Relaxed structures from a DFT study of these cases:
- Si on Zn's site with added H near the interface of amorphous HfO2 on amorphous InGaZn4O7
- Si on Zn's site near the interface of amorphous HfO2 on amorphous InGaZn4O7

They can include metastable forms and reference structures, such as a clean host or a free molecule. Learned potentials proposed many of the starting structures, and made any amorphous part.

A periodic cell (Ga11HHf40In11O157SiZn43, charge +3), relaxed in r2SCAN:
264
Lattice="11 0 0 0 11 0 0 0 26.5684" pbc="T T T"
O 4.382 8.612 0.182
O 10.961 7.095 0.532
O 2.963 6.468 0.689
In 1.539 2.458 0.863
O 6.797 8.95 0.91
O 9.749 9.477 0.854
Zn 7.353 7.086 1.091
Zn 0.212 10.742 1.054
O 6.203 5.518 1.309
Zn 5.947 1.77 1.408
O 1.321 4.423 1.491
Zn 2.876 8.336 1.505
In 8.023 10.498 1.548
O 5.192 10.96 1.54
O 1.866 9.917 1.627
O 10.929 1.528 2.02
Zn 4.465 6 1.966
Zn 3.362 0.011 2.196
Zn 10.225 7.923 2.151
O 7.856 1.419 2.275
O 2.69 1.819 2.492
Zn 5.576 9.133 2.501
O 5.512 3.168 2.649
O 8.978 4.096 2.613
Zn 7.007 4.337 2.64
Ga 9.362 2.327 2.715
O 8.482 7.213 2.749
O 4.319 7.764 2.917
Zn 1.564 5.142 3.216
O 3.533 5.372 3.619
O 0.192 6.481 3.635
O 7.112 9.94 3.584
Zn 1.036 1.792 3.717
In 3.808 3.158 3.738
O 10.291 9.135 3.915
O 4.064 10.541 4.047
In 9.155 5.656 4.052
Zn 8.241 8.581 4.316
Zn 5.852 0.198 4.403
O 1.797 3.464 4.449
O 9.986 1.839 4.468
O 7.204 4.845 4.582
Ga 3.682 7.018 4.608
O 2.259 8.336 4.559
Ga 0.479 7.937 4.738
Zn 10.158 10.909 4.672
O 1.326 0.253 5.109
O 5.094 2 5.077
Ga 2.796 9.995 5.18
Zn 6.437 3.323 5.382
O 8.36 7.185 5.639
O 10.141 4.917 5.828
O 5.091 7.312 5.822
Zn 1.121 4.615 5.877
Zn 9.587 3.024 6.024
Zn 6.64 6.104 6.001
O 2.416 6.086 6.158
O 9.08 10.493 6.228
O 6.079 10.775 6.439
Ga 1.273 1.292 6.647
O 0.201 7.92 6.569
O 7.799 2.422 6.72
Zn 4.776 1.285 6.825
O 5.467 4.443 6.838
Zn 5.392 8.945 6.817
Ga 7.75 0.518 6.922
O 0.428 2.872 6.879
O 3.319 9.43 6.919
Zn 3.817 5.289 7.207
In 9.604 6.53 7.23
O 2.945 1.079 7.438
Zn 10.344 9.54 7.365
Zn 2.053 7.606 7.541
O 0.47 0.117 7.85
O 7.788 5.477 7.881
In 6.663 3.612 8.385
O 2.607 4.01 8.496
Ga 2.657 10.412 8.472
O 5.276 1.961 8.633
Zn 0.643 3.845 8.587
O 6.392 8.43 8.642
O 7.702 0.352 8.741
O 10.804 5.587 8.72
O 3.534 6.73 8.747
O 9.572 8.351 8.776
O 1.645 8.943 9.016
Zn 3.325 2.257 9.143
In 6.958 6.549 9.418
Ga 0.344 0.913 9.531
Zn 4.457 8.214 9.55
Zn 5.773 0.346 9.594
In 8.024 9.493 9.712
O 4.198 10.139 9.667
O 10.786 2.604 9.805
O 5.58 4.996 9.94
O 2.16 0.746 9.98
In 3.441 5.08 10.079
O 10.011 10.908 10.286
O 7.399 3.15 10.428
Ga 10.324 5.918 10.414
In 0.075 9.014 10.404
Zn 8.229 1.386 10.458
O 3.745 3.084 10.927
O 8.498 6.178 10.858
O 0.694 7.082 11.063
O 5.616 7.412 11.054
O 6.986 10.905 11.097
H 5.426 6.462 11.167
Zn 5.64 3.492 11.361
O 9.017 8.835 11.505
Zn 8.409 4.331 11.637
In 3.137 10.438 11.599
Zn 10.687 2.658 11.742
O 10.496 4.619 11.724
O 3.213 8.066 11.821
O 2.659 5.554 12.006
O 1.161 9.97 12.004
Si 1.989 7.059 12.088
Zn 9.46 10.664 12.225
O 9.058 1.629 12.309
Zn 2.674 2.38 12.322
Zn 8.23 7.468 12.599
O 4.869 9.853 12.679
Ga 4.981 8.051 12.833
O 0.908 1.934 12.981
Zn 6.498 10.85 12.981
O 3.695 0.964 13.214
O 5.179 4.078 13.176
Zn 0.018 5.545 13.333
O 8.193 4.151 13.538
O 6.498 7.079 13.463
O 1.343 7.129 13.58
O 6.537 1.678 13.791
Zn 3.522 4.975 13.768
Zn 0.913 10.902 13.759
Ga 8.285 2.326 13.909
O 9.507 6.702 13.928
O 10.078 10.019 13.905
Zn 6.522 5.123 14.008
O 2.859 3.197 14.244
O 7.178 9.584 14.328
Zn 10.67 8.24 14.371
Hf 4.761 2.257 14.623
Zn 3.999 10.321 14.599
O 4.421 8.142 14.665
O 10.794 4.303 14.788
O 2.124 9.692 14.883
Hf 1.046 2.732 14.983
O 9.332 1.57 15.223
O 2.988 5.763 15.426
Hf 2.476 7.728 15.518
Hf 8.716 10.303 15.458
O 1.014 0.88 15.559
Hf 9.199 5.343 15.557
Hf 6.498 7.878 15.596
O 7.212 5.918 15.664
O 4.685 0.694 15.925
O 4.984 3.76 15.988
O 0.535 7.616 16.031
O 8.136 3.776 16.226
O 8.451 8.329 16.182
O 7.479 0.497 16.523
O 10.377 9.88 16.523
O 1.771 3.349 16.768
Hf 1.349 10.405 16.949
O 5.302 6.618 17.01
O 5.777 9.155 16.98
Hf 8.691 2.081 17.247
Hf 3.294 4.666 17.158
O 2.813 8.817 17.199
O 9.734 6.045 17.319
Hf 6.51 4.703 17.409
Hf 10.193 8.042 17.576
Hf 5.787 0.128 17.67
O 1.968 0.844 18.093
O 10.154 3.511 18.084
O 10.145 0.992 18.221
Hf 4.417 7.942 18.236
O 7.18 2.88 18.329
O 2.916 6.3 18.285
O 4.805 4.274 18.482
Hf 0.838 2.393 18.55
O 0.365 9.483 18.649
O 7.538 5.769 18.759
O 8.754 8.689 18.907
O 4.672 9.926 18.949
O 7.452 0.304 18.979
O 5.05 1.515 19.197
O 2.253 3.881 19.177
Hf 9.406 5.087 19.264
O 0.323 7.006 19.328
Hf 9.329 10.63 19.587
O 5.605 7.481 19.834
Hf 4.127 3.264 20.114
Hf 1.78 5.727 20.118
Hf 7.137 1.988 20.327
Hf 7.622 7.771 20.327
O 8.562 3.642 20.416
Hf 1.058 8.814 20.416
O 0.564 2.045 20.523
O 2.355 10.378 20.54
Hf 4.308 0 20.56
O 2.752 7.61 20.611
O 10.885 4.734 20.718
O 8.936 1.151 20.821
O 8.928 6.445 20.916
O 5.844 3.43 21.106
O 10.833 10.377 21.061
O 3.286 1.712 21.172
O 3.52 5.013 21.183
O 8.311 9.546 21.267
O 6.115 0.541 21.435
Hf 9.943 2.75 21.621
Hf 4.656 7.408 21.692
Hf 1.542 0.758 21.846
O 4.655 9.475 21.9
O 10.915 8.004 22.064
O 6.667 8.026 22.18
O 1.372 5.963 22.303
Hf 10.165 5.937 22.492
O 5.716 5.898 22.631
O 7.829 2.54 22.666
Hf 6.518 10.079 22.761
Hf 9.846 9.87 22.86
O 10.803 1.184 22.954
O 1.697 3.274 22.972
Hf 6.513 4.085 22.972
O 1.624 9.727 22.96
O 10.263 3.976 23.212
Hf 2.924 4.7 23.157
O 8.234 5.504 23.417
O 3.531 7.268 23.365
Hf 1.504 7.724 23.472
O 4.596 3.499 23.635
O 8.246 10.897 23.558
O 2.371 1.003 23.759
O 8.804 8.273 23.78
Hf 7.072 7.086 24.104
O 5.697 0.592 24.227
Hf 0.513 2.491 24.515
O 10.925 6.723 24.452
O 5.994 8.887 24.524
Hf 7.74 1.52 24.667
O 10.782 9.654 24.711
Hf 4.052 1.894 24.859
Zn 9.11 4.167 24.919
O 2.433 5.686 24.881
O 7.164 3.589 24.963
Hf 1.839 10.444 24.963
O 9.524 2.102 25.119
O 5.571 6.118 25.258
O 2.152 8.437 25.277
Hf 3.888 7.175 25.492
O 2.38 2.92 25.588
Hf 9.841 8.084 25.637
O 10.953 4.119 25.743
O 3.64 0.034 25.781
O 8.186 6.974 25.894
O 0.821 0.861 26.044
Hf 5.53 10.18 26.089
O 7.259 0.39 26.314
Zn 5.889 4.4 26.256
O 5.097 2.601 26.394
Hf 1.098 5.601 26.443

A periodic cell (Ga11HHf40In11O157SiZn43, charge +3), relaxed in r2SCAN:
264
Lattice="11 0 0 0 11 0 0 0 26.5684" pbc="T T T"
O 4.38 8.605 0.169
O 10.953 7.093 0.531
O 2.954 6.463 0.681
In 1.532 2.466 0.856
O 6.778 8.948 0.931
O 9.739 9.476 0.862
Zn 7.333 7.085 1.096
Zn 0.198 10.747 1.055
O 6.188 5.508 1.316
Zn 5.94 1.772 1.423
O 1.312 4.429 1.478
Zn 2.872 8.338 1.495
O 5.191 10.964 1.526
O 1.865 9.923 1.6
In 8.01 10.492 1.558
O 10.921 1.533 2.023
Zn 4.452 6.007 1.968
Zn 10.204 7.917 2.148
Zn 3.358 0.023 2.168
O 7.853 1.42 2.266
O 2.68 1.824 2.487
Zn 5.552 9.148 2.528
O 8.963 4.101 2.61
Ga 9.354 2.335 2.715
O 5.512 3.144 2.692
Zn 6.99 4.332 2.652
O 8.461 7.22 2.753
O 4.292 7.767 2.914
Zn 1.542 5.15 3.205
O 3.516 5.374 3.614
O 0.175 6.495 3.616
O 7.091 9.954 3.601
Zn 1.027 1.794 3.72
In 3.785 3.166 3.745
O 10.278 9.154 3.905
In 9.132 5.662 4.05
O 4.068 10.533 4.015
Zn 8.221 8.593 4.332
Zn 5.837 0.209 4.439
O 1.772 3.478 4.433
O 9.973 1.848 4.474
O 7.187 4.822 4.597
Ga 3.67 7.008 4.619
O 2.247 8.335 4.586
Ga 0.459 7.949 4.721
Zn 10.121 10.923 4.657
O 1.338 0.271 5.124
O 5.035 1.999 5.112
Ga 2.8 10.006 5.159
Zn 6.395 3.315 5.401
O 8.335 7.175 5.628
O 10.132 4.919 5.808
O 5.093 7.328 5.795
Zn 1.116 4.623 5.876
Zn 9.573 3.036 6.033
Zn 6.605 6.096 5.99
O 2.429 6.073 6.177
O 9.021 10.473 6.188
O 0.159 7.906 6.543
O 6.069 10.813 6.482
Ga 1.235 1.29 6.671
O 7.782 2.428 6.741
Zn 5.398 8.949 6.809
Ga 7.752 0.531 6.947
Zn 4.715 1.278 6.854
O 0.437 2.901 6.876
O 5.414 4.438 6.856
O 3.376 9.492 6.888
In 9.581 6.516 7.213
Zn 3.773 5.272 7.346
Zn 10.314 9.541 7.315
O 2.885 1.099 7.538
Zn 2.043 7.582 7.502
O 0.323 0.179 7.836
O 7.763 5.445 7.843
In 6.61 3.618 8.391
Ga 2.706 10.377 8.47
Zn 0.634 3.828 8.605
O 2.583 4.084 8.614
O 6.372 8.413 8.565
O 5.236 1.96 8.661
O 10.755 5.553 8.709
O 9.491 8.358 8.714
O 7.775 0.355 8.782
O 3.486 6.761 8.796
O 1.567 8.967 8.847
Zn 3.296 2.325 9.197
In 6.954 6.52 9.372
Ga 0.35 0.88 9.541
Zn 5.752 0.351 9.578
Zn 4.515 8.166 9.617
In 7.928 9.447 9.711
O 4.207 10.101 9.665
O 10.822 2.568 9.844
O 5.476 5.071 9.97
O 2.151 0.676 10.068
In 0.009 8.884 10.247
In 3.289 5.22 10.277
O 7.318 3.179 10.438
Ga 10.3 5.801 10.426
O 10.209 10.805 10.448
Zn 8.122 1.413 10.498
O 8.48 6.128 10.828
O 3.659 3.146 10.977
O 5.926 7.549 11.033
O 0.577 7.037 11.054
O 6.919 10.903 11.094
H 5.646 6.63 11.206
Zn 5.564 3.587 11.353
O 8.92 8.811 11.478
In 3.186 10.51 11.591
Zn 8.358 4.32 11.675
O 10.398 4.507 11.739
O 3.536 7.51 11.743
Zn 10.678 2.576 11.786
O 1.606 9.134 11.808
O 2.196 5.527 12.14
Si 1.907 7.426 12.062
Zn 9.351 10.595 12.219
O 9.008 1.586 12.294
Zn 2.63 2.383 12.356
Zn 8.216 7.377 12.549
O 4.82 9.796 12.667
Ga 5.008 8.003 12.86
O 0.894 1.798 13.05
Zn 6.438 10.835 12.982
O 3.687 0.954 13.186
O 5.096 4.13 13.171
Zn 0.258 5.513 13.201
O 6.482 7.037 13.504
O 8.135 4.136 13.575
O 1.392 7.328 13.626
Zn 3.376 5.033 13.665
O 6.499 1.68 13.764
O 9.578 6.653 13.831
Ga 8.249 2.308 13.899
O 10.155 10.015 13.856
Zn 0.833 0.02 14.009
Zn 6.444 5.079 14.097
O 2.86 3.197 14.248
Zn 10.664 8.199 14.348
O 7.194 9.595 14.302
Hf 4.762 2.3 14.625
Zn 4.014 10.334 14.632
O 10.856 4.332 14.716
O 4.431 8.222 14.703
O 2.102 9.82 14.923
Hf 1.083 2.8 15.056
O 9.31 1.528 15.181
O 3.006 5.81 15.406
Hf 8.737 10.311 15.432
Hf 9.23 5.342 15.469
Hf 2.471 7.77 15.479
Hf 6.514 7.872 15.598
O 7.247 5.92 15.682
O 0.945 0.999 15.759
O 4.706 0.729 15.923
O 5.063 3.794 15.958
O 0.551 7.643 16.049
O 8.475 8.321 16.136
O 8.199 3.769 16.215
O 7.518 0.471 16.54
O 10.377 9.893 16.52
O 1.848 3.422 16.795
O 5.298 6.605 16.994
O 5.819 9.155 16.991
Hf 1.353 10.415 17.028
Hf 8.736 2.079 17.236
Hf 3.362 4.757 17.157
O 2.831 8.846 17.186
O 9.746 6.029 17.255
Hf 6.573 4.695 17.412
Hf 10.184 8.025 17.551
Hf 5.812 0.139 17.677
O 10.201 3.507 18.069
O 2.023 0.838 18.17
O 10.17 0.982 18.241
Hf 4.438 7.964 18.216
O 7.213 2.86 18.307
O 2.946 6.333 18.323
O 4.847 4.276 18.471
Hf 0.879 2.395 18.564
O 0.374 9.447 18.652
O 7.582 5.782 18.756
O 8.752 8.679 18.896
O 4.678 9.939 18.939
O 7.45 0.293 18.996
O 5.071 1.525 19.198
O 2.272 3.89 19.209
Hf 9.467 5.109 19.244
O 0.288 6.946 19.311
Hf 9.323 10.621 19.593
O 5.6 7.478 19.826
Hf 4.143 3.267 20.105
Hf 1.776 5.715 20.149
Hf 7.153 1.993 20.33
Hf 7.629 7.753 20.32
O 8.596 3.642 20.38
Hf 1.055 8.81 20.433
O 0.573 2.043 20.522
Hf 4.315 0.003 20.56
O 2.361 10.364 20.566
O 10.899 4.719 20.73
O 2.717 7.598 20.669
O 8.944 1.147 20.824
O 8.933 6.432 20.925
O 5.86 3.439 21.1
O 10.834 10.373 21.06
O 3.297 1.716 21.163
O 3.535 5.014 21.202
O 8.316 9.535 21.264
O 6.119 0.545 21.437
Hf 9.949 2.756 21.613
Hf 4.66 7.389 21.692
Hf 1.549 0.765 21.854
O 4.667 9.467 21.884
O 10.924 7.985 22.06
O 6.672 8.015 22.173
O 1.373 5.932 22.322
Hf 10.158 5.933 22.511
O 5.728 5.893 22.638
O 7.838 2.547 22.65
Hf 6.527 10.067 22.748
O 1.691 3.232 22.949
Hf 9.862 9.865 22.867
O 10.807 1.173 22.955
Hf 6.514 4.077 22.977
O 1.593 9.718 22.973
O 10.266 3.969 23.215
Hf 2.914 4.66 23.161
O 8.239 5.493 23.436
O 3.551 7.283 23.376
Hf 1.522 7.707 23.466
O 8.252 10.89 23.546
O 4.597 3.482 23.633
O 2.388 0.98 23.761
O 8.82 8.255 23.769
Hf 7.076 7.085 24.105
O 5.701 0.59 24.229
Hf 0.506 2.479 24.516
O 10.933 6.722 24.458
O 6.014 8.888 24.518
Hf 7.74 1.502 24.665
O 10.764 9.673 24.734
Hf 4.057 1.879 24.866
Zn 9.107 4.151 24.922
O 2.434 5.678 24.868
O 7.159 3.569 24.964
Hf 1.834 10.432 24.973
O 9.522 2.093 25.12
O 5.577 6.111 25.261
O 2.14 8.424 25.277
Hf 3.89 7.162 25.492
O 2.379 2.919 25.572
Hf 9.84 8.087 25.641
O 10.952 4.112 25.741
O 3.641 0.026 25.786
O 8.176 6.993 25.902
O 0.823 0.865 26.046
Hf 5.534 10.172 26.09
O 7.273 0.369 26.304
Zn 5.888 4.392 26.257
O 5.09 2.598 26.408
Hf 1.091 5.607 26.43

A periodic cell (Ga11HHf40In11O157SiZn43, charge +3), relaxed in r2SCAN:
264
Lattice="11 0 0 0 11 0 0 0 26.5684" pbc="T T T"
O 4.382 8.608 0.119
O 2.933 6.483 0.641
O 10.948 7.122 0.571
In 1.516 2.533 0.81
O 9.713 9.499 0.91
O 6.749 8.964 0.953
Zn 0.146 10.804 1.03
Zn 7.302 7.106 1.12
O 6.141 5.533 1.346
Zn 5.908 1.81 1.444
Zn 2.818 8.384 1.377
O 1.321 4.484 1.454
O 1.832 9.974 1.536
O 5.186 10.995 1.514
In 7.976 10.516 1.581
Zn 4.391 6.047 1.95
O 10.882 1.597 1.993
Zn 3.332 0.075 2.09
Zn 10.169 7.943 2.185
O 7.814 1.455 2.277
O 2.638 1.87 2.455
Zn 5.503 9.201 2.526
O 8.915 4.146 2.643
Ga 9.316 2.38 2.705
Zn 6.94 4.361 2.683
O 5.481 3.151 2.761
O 8.417 7.26 2.795
O 4.205 7.837 2.849
Zn 1.465 5.195 3.192
O 3.444 5.451 3.627
O 7.041 9.993 3.617
Zn 0.982 1.847 3.689
In 3.704 3.225 3.729
O 0.118 6.526 3.663
O 10.249 9.183 3.945
O 4.03 10.556 3.952
In 9.05 5.701 4.098
Zn 5.783 0.275 4.412
O 1.69 3.538 4.414
Zn 8.173 8.641 4.377
O 9.948 1.888 4.467
Ga 3.626 7.121 4.533
O 7.108 4.838 4.628
Zn 10.104 10.968 4.645
O 2.189 8.383 4.704
Ga 0.398 7.964 4.786
O 1.329 0.382 5.139
O 4.89 2.034 5.133
Ga 2.755 10.095 5.121
Zn 6.253 3.35 5.421
O 8.202 7.202 5.676
O 4.981 7.414 5.744
Zn 1.006 4.657 5.88
O 10.016 4.966 5.863
Zn 9.536 3.07 6.023
Zn 6.477 6.168 5.963
O 8.966 10.5 6.141
O 2.274 6.04 6.323
O 6.061 10.873 6.469
O 0.006 7.908 6.583
Ga 1.173 1.357 6.711
O 7.777 2.453 6.738
Zn 4.479 1.133 6.77
Zn 5.377 9.005 6.756
O 3.462 9.896 6.846
Ga 7.741 0.564 6.941
O 0.392 2.975 6.928
O 5.417 4.603 6.88
In 9.417 6.548 7.301
Zn 10.165 9.554 7.324
Zn 3.761 5.4 7.405
Zn 1.758 7.405 7.659
O 0.229 0.193 7.804
O 2.73 1.253 7.762
O 7.726 5.505 8.12
In 6.689 3.662 8.333
O 5.288 2.073 8.383
O 6.319 8.367 8.41
Ga 2.608 10.393 8.495
Zn 0.686 3.931 8.648
O 10.811 5.691 8.729
O 9.334 8.397 8.74
O 7.758 0.276 8.799
O 2.61 4.261 8.849
O 3.474 6.899 8.794
O 1.475 8.954 8.829
Zn 5.813 0.389 9.103
Zn 3.504 2.599 9.07
Ga 0.22 0.908 9.492
Zn 4.561 8.316 9.495
O 4.239 10.265 9.518
In 6.733 6.475 9.655
In 7.639 9.341 9.841
O 10.941 2.62 9.86
O 5.292 5.005 10.116
O 1.925 0.342 10.21
In 10.823 8.896 10.189
O 7.337 3.199 10.408
In 3.245 5.556 10.428
O 10.098 10.859 10.428
Ga 10.306 5.851 10.455
Zn 7.995 1.373 10.589
O 3.987 2.307 10.936
O 8.496 6.163 10.896
O 5.95 7.987 10.92
H 1.705 10.615 10.86
O 0.698 7.073 11.035
O 6.536 0.091 11.081
In 4.214 0.249 11.437
Zn 5.549 3.482 11.355
O 8.877 8.898 11.507
Zn 8.41 4.304 11.653
O 10.45 4.53 11.715
O 3.35 7.445 11.718
Zn 10.718 2.581 11.799
O 1.372 9.403 11.883
Si 1.79 7.851 12.06
O 2.378 4.702 12.177
O 9.018 1.569 12.305
Zn 9.502 10.622 12.286
Zn 2.664 2.615 12.403
Zn 8.291 7.395 12.583
Ga 5.086 7.963 12.659
O 4.829 9.787 12.778
O 0.962 1.773 13.01
Zn 0.57 5.355 13.128
Zn 6.572 10.761 13.08
O 5.144 3.985 13.207
O 3.804 1.055 13.327
O 6.54 6.979 13.368
O 8.19 4.092 13.547
O 1.449 7.228 13.531
Zn 3.477 4.912 13.828
O 9.621 6.624 13.815
Zn 1.029 10.901 13.803
O 6.593 1.599 13.864
O 10.242 9.966 13.915
Ga 8.314 2.28 13.961
Zn 6.493 5.078 13.975
O 7.316 9.507 14.292
O 2.896 3.1 14.434
Zn 10.692 8.112 14.391
O 10.929 4.262 14.628
O 4.523 8.002 14.58
Zn 4.025 10.36 14.564
Hf 4.837 2.261 14.714
O 2.212 9.697 14.807
Hf 1.075 2.655 15.071
O 9.437 1.538 15.221
Hf 9.264 5.244 15.34
Hf 2.609 7.711 15.407
O 2.962 5.719 15.478
Hf 6.553 7.819 15.536
Hf 8.835 10.252 15.486
O 7.268 5.877 15.601
O 1.051 0.807 15.659
O 4.747 0.66 15.978
O 5.041 3.795 16.038
O 0.668 7.72 16.045
O 8.533 8.281 16.142
O 8.176 3.706 16.171
O 7.575 0.432 16.536
O 10.399 9.868 16.662
O 1.783 3.303 16.843
O 5.373 6.574 16.988
O 5.883 9.1 16.966
Hf 1.421 10.264 16.96
O 9.783 5.948 17.107
O 2.987 8.775 17.081
Hf 3.317 4.657 17.225
Hf 8.745 2.064 17.255
Hf 6.589 4.701 17.38
Hf 10.25 7.903 17.55
Hf 5.843 0.068 17.665
O 10.209 3.455 18.079
O 1.983 0.699 18.157
Hf 4.501 7.904 18.197
O 10.164 0.946 18.287
O 7.235 2.869 18.317
O 2.977 6.291 18.373
O 4.875 4.288 18.503
Hf 0.877 2.284 18.558
O 0.639 9.168 18.623
O 7.663 5.804 18.716
O 8.867 8.63 18.937
O 4.709 9.891 18.945
O 7.454 0.287 19.004
O 5.095 1.504 19.196
O 2.293 3.846 19.198
Hf 9.541 5.091 19.197
O 0.165 6.639 19.193
Hf 9.281 10.606 19.619
O 5.623 7.417 19.838
Hf 4.174 3.258 20.112
Hf 1.759 5.655 20.161
Hf 7.171 2.009 20.329
Hf 7.663 7.688 20.297
O 8.615 3.629 20.396
O 0.578 2.014 20.529
Hf 1.135 8.876 20.501
Hf 4.369 0.001 20.561
O 2.679 7.534 20.738
O 2.41 10.386 20.661
O 10.897 4.654 20.79
O 8.936 1.136 20.857
O 8.928 6.373 20.955
O 10.825 10.361 21.031
O 5.882 3.438 21.119
O 3.34 1.716 21.165
O 3.498 4.926 21.259
O 8.295 9.518 21.269
O 6.148 0.544 21.456
Hf 9.958 2.753 21.612
Hf 4.685 7.359 21.703
O 4.736 9.434 21.849
Hf 1.584 0.829 21.9
O 10.948 7.921 22.043
O 6.714 7.953 22.169
O 1.367 5.852 22.365
Hf 10.151 5.902 22.52
O 7.842 2.547 22.688
O 5.717 5.875 22.675
Hf 6.607 10.01 22.694
O 1.626 3.062 22.874
Hf 9.933 9.859 22.895
O 10.81 1.115 23.001
Hf 6.499 4.06 23.006
O 1.462 9.69 22.994
Hf 2.834 4.513 23.179
O 10.257 3.936 23.258
O 3.585 7.389 23.393
O 8.243 5.472 23.485
Hf 1.54 7.649 23.462
O 8.286 10.873 23.545
O 4.578 3.447 23.634
O 2.508 0.875 23.751
O 8.863 8.24 23.777
Hf 7.101 7.083 24.122
O 5.703 0.613 24.272
Hf 0.424 2.477 24.537
O 10.948 6.719 24.505
O 6.077 8.907 24.499
Hf 7.734 1.476 24.65
O 2.432 5.693 24.815
O 10.729 9.727 24.816
Hf 4.069 1.848 24.888
O 7.121 3.543 24.997
Zn 9.068 4.152 24.957
Hf 1.823 10.418 24.991
O 9.493 2.097 25.183
O 5.598 6.116 25.282
O 2.106 8.411 25.288
O 2.343 2.958 25.468
Hf 3.905 7.154 25.459
Hf 9.842 8.107 25.671
O 3.631 0.028 25.845
O 10.928 4.127 25.772
O 8.172 7.023 25.937
O 0.832 0.904 26.038
Hf 5.547 10.178 26.073
O 7.283 0.36 26.309
Zn 5.865 4.398 26.281
Hf 1.072 5.659 26.389
O 5.013 2.639 26.467
